Relaxed structures from a DFT study of N2 adsorbed on Si-terminated PtSi(011) (axes b < a < c)

They can include metastable forms and reference structures, such as a clean host or a free molecule. Learned potentials proposed many of the starting structures, and made any amorphous part.

A slab (N2Pt48Si48), relaxed in rev-vdW-DF2 with the first 48 atoms held:
98
Lattice="13.2958 0 0 -5.9615 11.8844 0 0 0 25" pbc="T T F"
Si 6.135 1.099 6
Si 12.101 1.52 6
Si 1.321 4.07 6
Si 7.286 4.491 6
Si -3.494 7.041 6
Si 2.472 7.462 6
Si 4.988 10.012 6
Si -2.342 10.433 6
Pt 3.877 0.831 6.859
Pt 8.06 2.352 6.859
Pt -0.938 3.802 6.859
Pt 3.245 5.323 6.859
Pt 7.544 6.773 6.859
Pt -1.569 8.294 6.859
Pt 2.729 9.744 6.859
Pt 6.912 11.265 6.859
Pt 10.164 0.376 7.21
Pt 1.167 1.826 7.21
Pt 5.35 3.347 7.21
Pt 9.648 4.797 7.21
Pt 0.535 6.318 7.21
Pt 4.834 7.768 7.21
Pt -4.279 9.289 7.21
Pt 0.019 10.739 7.21
Si 7.906 0.108 8.069
Si 10.422 2.658 8.069
Si 3.091 3.079 8.069
Si 5.607 5.629 8.069
Si -1.723 6.051 8.069
Si 0.793 8.601 8.069
Si 6.758 9.022 8.069
Si -4.021 11.572 8.069
Si 4.608 0.151 9.099
Si 7.124 2.701 9.099
Si -0.206 3.122 9.099
Si 2.31 5.672 9.099
Si 8.275 6.093 9.099
Si -2.505 8.643 9.099
Si 3.461 9.065 9.099
Si 5.977 11.615 9.099
Pt 0.567 0.984 9.958
Pt 4.866 2.433 9.958
Pt 9.049 3.955 9.958
Pt 0.051 5.405 9.958
Pt 4.234 6.926 9.958
Pt 8.533 8.376 9.958
Pt -0.58 9.897 9.958
Pt 3.719 11.347 9.958
Pt 6.953 0.474 10.264
Pt 11.175 1.97 10.266
Pt 2.138 3.445 10.266
Pt 6.361 4.942 10.266
Pt -2.676 6.416 10.266
Pt 1.546 7.913 10.266
Pt 5.806 9.387 10.266
Pt -3.268 10.884 10.267
Si 2.844 1.303 11.119
Si 8.944 1.641 11.12
Si -1.97 4.273 11.12
Si 4.129 4.612 11.12
Si 6.512 7.244 11.12
Si -0.685 7.583 11.121
Si 1.699 10.215 11.119
Si 7.796 10.554 11.12
Si -0.436 1.228 12.289
Si 5.534 1.647 12.288
Si 8.045 4.199 12.289
Si 0.719 4.618 12.289
Si 3.231 7.171 12.289
Si 9.201 7.588 12.288
Si -1.584 10.14 12.289
Si 4.387 10.56 12.289
Pt 10.534 0.985 13.047
Pt 1.545 2.43 13.048
Pt 5.72 3.956 13.049
Pt 10.026 5.401 13.048
Pt 0.905 6.928 13.048
Pt 5.212 8.372 13.048
Pt -3.909 9.898 13.049
Pt 0.398 11.343 13.04
Pt 3.576 0.429 13.197
Pt 7.835 1.904 13.199
Pt -1.238 3.401 13.199
Pt 3.02 4.876 13.198
Pt 7.244 6.372 13.199
Pt -1.794 7.847 13.2
Pt 2.429 9.344 13.2
Pt 6.688 10.818 13.199
Si 1.296 0.173 14.164
Si 3.814 2.721 14.161
Si 9.776 3.144 14.163
Si -1 5.692 14.163
Si 4.962 6.115 14.163
Si 7.482 8.663 14.163
Si 0.148 9.088 14.164
Si 2.667 11.634 14.162
N 0.114 11.751 16.995
N 5.299 0.629 17.163

A slab (N2Pt48Si48), relaxed in rev-vdW-DF2 with the first 48 atoms held:
98
Lattice="13.2958 0 0 -5.9615 11.8844 0 0 0 25" pbc="T T F"
Si 6.135 1.099 6
Si 12.101 1.52 6
Si 1.321 4.07 6
Si 7.286 4.491 6
Si -3.494 7.041 6
Si 2.472 7.462 6
Si 4.988 10.012 6
Si -2.342 10.433 6
Pt 3.877 0.831 6.859
Pt 8.06 2.352 6.859
Pt -0.938 3.802 6.859
Pt 3.245 5.323 6.859
Pt 7.544 6.773 6.859
Pt -1.569 8.294 6.859
Pt 2.729 9.744 6.859
Pt 6.912 11.265 6.859
Pt 10.164 0.376 7.21
Pt 1.167 1.826 7.21
Pt 5.35 3.347 7.21
Pt 9.648 4.797 7.21
Pt 0.535 6.318 7.21
Pt 4.834 7.768 7.21
Pt -4.279 9.289 7.21
Pt 0.019 10.739 7.21
Si 7.906 0.108 8.069
Si 10.422 2.658 8.069
Si 3.091 3.079 8.069
Si 5.607 5.629 8.069
Si -1.723 6.051 8.069
Si 0.793 8.601 8.069
Si 6.758 9.022 8.069
Si -4.021 11.572 8.069
Si 4.608 0.151 9.099
Si 7.124 2.701 9.099
Si -0.206 3.122 9.099
Si 2.31 5.672 9.099
Si 8.275 6.093 9.099
Si -2.505 8.643 9.099
Si 3.461 9.065 9.099
Si 5.977 11.615 9.099
Pt 0.567 0.984 9.958
Pt 4.866 2.433 9.958
Pt 9.049 3.955 9.958
Pt 0.051 5.405 9.958
Pt 4.234 6.926 9.958
Pt 8.533 8.376 9.958
Pt -0.58 9.897 9.958
Pt 3.719 11.347 9.958
Pt 6.954 0.474 10.264
Pt 11.175 1.97 10.266
Pt 2.138 3.445 10.266
Pt 6.361 4.942 10.266
Pt -2.676 6.416 10.266
Pt 1.546 7.913 10.266
Pt 5.806 9.387 10.266
Pt -3.268 10.884 10.266
Si 2.844 1.303 11.118
Si 8.944 1.641 11.121
Si -1.97 4.273 11.12
Si 4.129 4.612 11.12
Si 6.512 7.244 11.12
Si -0.685 7.583 11.12
Si 1.7 10.215 11.119
Si 7.796 10.554 11.121
Si -0.436 1.228 12.289
Si 5.534 1.647 12.287
Si 8.045 4.199 12.289
Si 0.719 4.618 12.289
Si 3.231 7.171 12.289
Si 9.201 7.588 12.289
Si -1.584 10.14 12.288
Si 4.387 10.56 12.289
Pt 10.534 0.985 13.048
Pt 1.545 2.43 13.048
Pt 5.72 3.956 13.048
Pt 10.026 5.401 13.048
Pt 0.905 6.928 13.048
Pt 5.213 8.372 13.048
Pt -3.909 9.898 13.049
Pt 0.398 11.343 13.039
Pt 3.576 0.428 13.195
Pt 7.835 1.904 13.2
Pt -1.238 3.401 13.199
Pt 3.021 4.876 13.198
Pt 7.244 6.372 13.199
Pt -1.794 7.847 13.199
Pt 2.429 9.344 13.2
Pt 6.689 10.818 13.199
Si 1.296 0.173 14.165
Si 3.813 2.721 14.16
Si 9.776 3.144 14.163
Si -1 5.692 14.163
Si 4.962 6.115 14.163
Si 7.482 8.663 14.163
Si 0.149 9.087 14.162
Si 2.666 11.634 14.164
N -0.126 11.63 16.974
N 4.953 0.391 17.101

A slab (N2Pt48Si48), relaxed in rev-vdW-DF2 with the first 48 atoms held:
98
Lattice="13.2958 0 0 -5.9615 11.8844 0 0 0 25" pbc="T T F"
Si 6.135 1.099 6
Si 12.101 1.52 6
Si 1.321 4.07 6
Si 7.286 4.491 6
Si -3.494 7.041 6
Si 2.472 7.462 6
Si 4.988 10.012 6
Si -2.342 10.433 6
Pt 3.877 0.831 6.859
Pt 8.06 2.352 6.859
Pt -0.938 3.802 6.859
Pt 3.245 5.323 6.859
Pt 7.544 6.773 6.859
Pt -1.569 8.294 6.859
Pt 2.729 9.744 6.859
Pt 6.912 11.265 6.859
Pt 10.164 0.376 7.21
Pt 1.167 1.826 7.21
Pt 5.35 3.347 7.21
Pt 9.648 4.797 7.21
Pt 0.535 6.318 7.21
Pt 4.834 7.768 7.21
Pt -4.279 9.289 7.21
Pt 0.019 10.739 7.21
Si 7.906 0.108 8.069
Si 10.422 2.658 8.069
Si 3.091 3.079 8.069
Si 5.607 5.629 8.069
Si -1.723 6.051 8.069
Si 0.793 8.601 8.069
Si 6.758 9.022 8.069
Si -4.021 11.572 8.069
Si 4.608 0.151 9.099
Si 7.124 2.701 9.099
Si -0.206 3.122 9.099
Si 2.31 5.672 9.099
Si 8.275 6.093 9.099
Si -2.505 8.643 9.099
Si 3.461 9.065 9.099
Si 5.977 11.615 9.099
Pt 0.567 0.984 9.958
Pt 4.866 2.433 9.958
Pt 9.049 3.955 9.958
Pt 0.051 5.405 9.958
Pt 4.234 6.926 9.958
Pt 8.533 8.376 9.958
Pt -0.58 9.897 9.958
Pt 3.719 11.347 9.958
Pt 6.953 0.474 10.266
Pt 11.175 1.97 10.266
Pt 2.139 3.445 10.266
Pt 6.361 4.941 10.266
Pt -2.676 6.416 10.265
Pt 1.547 7.913 10.264
Pt 5.806 9.387 10.266
Pt -3.268 10.884 10.266
Si 2.845 1.302 11.121
Si 8.943 1.641 11.12
Si -1.97 4.273 11.12
Si 4.13 4.612 11.12
Si 6.512 7.244 11.12
Si -0.687 7.584 11.119
Si 1.698 10.215 11.12
Si 7.796 10.554 11.121
Si -0.436 1.228 12.288
Si 5.534 1.647 12.289
Si 8.045 4.199 12.288
Si 0.719 4.616 12.289
Si 3.232 7.17 12.288
Si 9.201 7.589 12.289
Si -1.583 10.141 12.289
Si 4.387 10.559 12.288
Pt 10.534 0.985 13.048
Pt 1.545 2.429 13.048
Pt 5.72 3.956 13.048
Pt 10.027 5.401 13.047
Pt 0.904 6.927 13.039
Pt 5.212 8.372 13.048
Pt -3.909 9.898 13.048
Pt 0.398 11.344 13.048
Pt 3.577 0.43 13.199
Pt 7.836 1.904 13.199
Pt -1.238 3.4 13.199
Pt 3.021 4.875 13.197
Pt 7.244 6.372 13.199
Pt -1.793 7.847 13.2
Pt 2.429 9.343 13.198
Pt 6.688 10.818 13.199
Si 1.295 0.173 14.163
Si 3.814 2.722 14.164
Si 9.777 3.144 14.163
Si -0.999 5.692 14.162
Si 4.963 6.114 14.164
Si 7.482 8.663 14.163
Si 0.148 9.086 14.163
Si 2.668 11.633 14.163
N 1.737 6.092 16.969
N 1.842 7.173 17.153

A slab (N2Pt48Si48), relaxed in rev-vdW-DF2 with the first 48 atoms held:
98
Lattice="13.2958 0 0 -5.9615 11.8844 0 0 0 25" pbc="T T F"
Si 6.135 1.099 6
Si 12.101 1.52 6
Si 1.321 4.07 6
Si 7.286 4.491 6
Si -3.494 7.041 6
Si 2.472 7.462 6
Si 4.988 10.012 6
Si -2.342 10.433 6
Pt 3.877 0.831 6.859
Pt 8.06 2.352 6.859
Pt -0.938 3.802 6.859
Pt 3.245 5.323 6.859
Pt 7.544 6.773 6.859
Pt -1.569 8.294 6.859
Pt 2.729 9.744 6.859
Pt 6.912 11.265 6.859
Pt 10.164 0.376 7.21
Pt 1.167 1.826 7.21
Pt 5.35 3.347 7.21
Pt 9.648 4.797 7.21
Pt 0.535 6.318 7.21
Pt 4.834 7.768 7.21
Pt -4.279 9.289 7.21
Pt 0.019 10.739 7.21
Si 7.906 0.108 8.069
Si 10.422 2.658 8.069
Si 3.091 3.079 8.069
Si 5.607 5.629 8.069
Si -1.723 6.051 8.069
Si 0.793 8.601 8.069
Si 6.758 9.022 8.069
Si -4.021 11.572 8.069
Si 4.608 0.151 9.099
Si 7.124 2.701 9.099
Si -0.206 3.122 9.099
Si 2.31 5.672 9.099
Si 8.275 6.093 9.099
Si -2.505 8.643 9.099
Si 3.461 9.065 9.099
Si 5.977 11.615 9.099
Pt 0.567 0.984 9.958
Pt 4.866 2.433 9.958
Pt 9.049 3.955 9.958
Pt 0.051 5.405 9.958
Pt 4.234 6.926 9.958
Pt 8.533 8.376 9.958
Pt -0.58 9.897 9.958
Pt 3.719 11.347 9.958
Pt 6.954 0.474 10.264
Pt 11.175 1.97 10.266
Pt 2.138 3.445 10.266
Pt 6.361 4.942 10.266
Pt -2.676 6.416 10.266
Pt 1.546 7.913 10.266
Pt 5.806 9.387 10.266
Pt -3.268 10.884 10.267
Si 2.844 1.303 11.119
Si 8.944 1.641 11.12
Si -1.97 4.273 11.12
Si 4.129 4.612 11.12
Si 6.512 7.244 11.121
Si -0.685 7.583 11.121
Si 1.699 10.215 11.119
Si 7.796 10.554 11.121
Si -0.436 1.228 12.289
Si 5.534 1.646 12.288
Si 8.045 4.198 12.289
Si 0.719 4.618 12.289
Si 3.231 7.171 12.289
Si 9.201 7.588 12.288
Si -1.584 10.14 12.288
Si 4.387 10.56 12.289
Pt 10.534 0.985 13.048
Pt 1.545 2.431 13.048
Pt 5.72 3.956 13.049
Pt 10.026 5.401 13.048
Pt 0.905 6.928 13.048
Pt 5.212 8.372 13.048
Pt -3.909 9.898 13.049
Pt 0.398 11.343 13.039
Pt 3.576 0.428 13.197
Pt 7.835 1.904 13.199
Pt -1.238 3.401 13.199
Pt 3.021 4.876 13.198
Pt 7.244 6.372 13.199
Pt -1.794 7.847 13.199
Pt 2.429 9.344 13.2
Pt 6.689 10.818 13.199
Si 1.296 0.173 14.165
Si 3.814 2.721 14.16
Si 9.776 3.144 14.164
Si -1 5.692 14.163
Si 4.962 6.115 14.163
Si 7.482 8.663 14.163
Si 0.148 9.088 14.164
Si 2.667 11.634 14.163
N 0.045 11.734 16.985
N 5.197 0.58 17.138

A slab (N2Pt48Si48), relaxed in rev-vdW-DF2 with the first 48 atoms held:
98
Lattice="13.2958 0 0 -5.9615 11.8844 0 0 0 25" pbc="T T F"
Si 6.135 1.099 6
Si 12.101 1.52 6
Si 1.321 4.07 6
Si 7.286 4.491 6
Si -3.494 7.041 6
Si 2.472 7.462 6
Si 4.988 10.012 6
Si -2.342 10.433 6
Pt 3.877 0.831 6.859
Pt 8.06 2.352 6.859
Pt -0.938 3.802 6.859
Pt 3.245 5.323 6.859
Pt 7.544 6.773 6.859
Pt -1.569 8.294 6.859
Pt 2.729 9.744 6.859
Pt 6.912 11.265 6.859
Pt 10.164 0.376 7.21
Pt 1.167 1.826 7.21
Pt 5.35 3.347 7.21
Pt 9.648 4.797 7.21
Pt 0.535 6.318 7.21
Pt 4.834 7.768 7.21
Pt -4.279 9.289 7.21
Pt 0.019 10.739 7.21
Si 7.906 0.108 8.069
Si 10.422 2.658 8.069
Si 3.091 3.079 8.069
Si 5.607 5.629 8.069
Si -1.723 6.051 8.069
Si 0.793 8.601 8.069
Si 6.758 9.022 8.069
Si -4.021 11.572 8.069
Si 4.608 0.151 9.099
Si 7.124 2.701 9.099
Si -0.206 3.122 9.099
Si 2.31 5.672 9.099
Si 8.275 6.093 9.099
Si -2.505 8.643 9.099
Si 3.461 9.065 9.099
Si 5.977 11.615 9.099
Pt 0.567 0.984 9.958
Pt 4.866 2.433 9.958
Pt 9.049 3.955 9.958
Pt 0.051 5.405 9.958
Pt 4.234 6.926 9.958
Pt 8.533 8.376 9.958
Pt -0.58 9.897 9.958
Pt 3.719 11.347 9.958
Pt 6.953 0.473 10.265
Pt 11.175 1.971 10.264
Pt 2.139 3.445 10.266
Pt 6.361 4.942 10.266
Pt -2.676 6.416 10.266
Pt 1.546 7.913 10.266
Pt 5.806 9.387 10.266
Pt -3.268 10.884 10.266
Si 2.845 1.302 11.12
Si 8.942 1.642 11.119
Si -1.97 4.273 11.12
Si 4.129 4.612 11.121
Si 6.512 7.244 11.12
Si -0.685 7.583 11.12
Si 1.698 10.215 11.12
Si 7.797 10.554 11.12
Si -0.435 1.228 12.288
Si 5.535 1.646 12.289
Si 8.046 4.199 12.289
Si 0.719 4.617 12.289
Si 3.231 7.17 12.288
Si 9.201 7.589 12.289
Si -1.583 10.141 12.289
Si 4.386 10.559 12.289
Pt 10.534 0.985 13.04
Pt 1.545 2.43 13.048
Pt 5.72 3.956 13.048
Pt 10.027 5.401 13.048
Pt 0.906 6.927 13.048
Pt 5.213 8.372 13.048
Pt -3.908 9.898 13.048
Pt 0.399 11.343 13.048
Pt 3.578 0.429 13.198
Pt 7.836 1.904 13.2
Pt -1.238 3.401 13.198
Pt 3.021 4.875 13.199
Pt 7.245 6.372 13.199
Pt -1.793 7.846 13.199
Pt 2.43 9.343 13.199
Pt 6.688 10.817 13.197
Si 1.297 0.172 14.163
Si 3.815 2.72 14.163
Si 9.777 3.145 14.162
Si -0.999 5.691 14.163
Si 4.963 6.115 14.163
Si 7.482 8.664 14.164
Si 0.149 9.086 14.163
Si 2.669 11.634 14.164
N 11.529 0.245 16.987
N 11.539 1.335 17.145
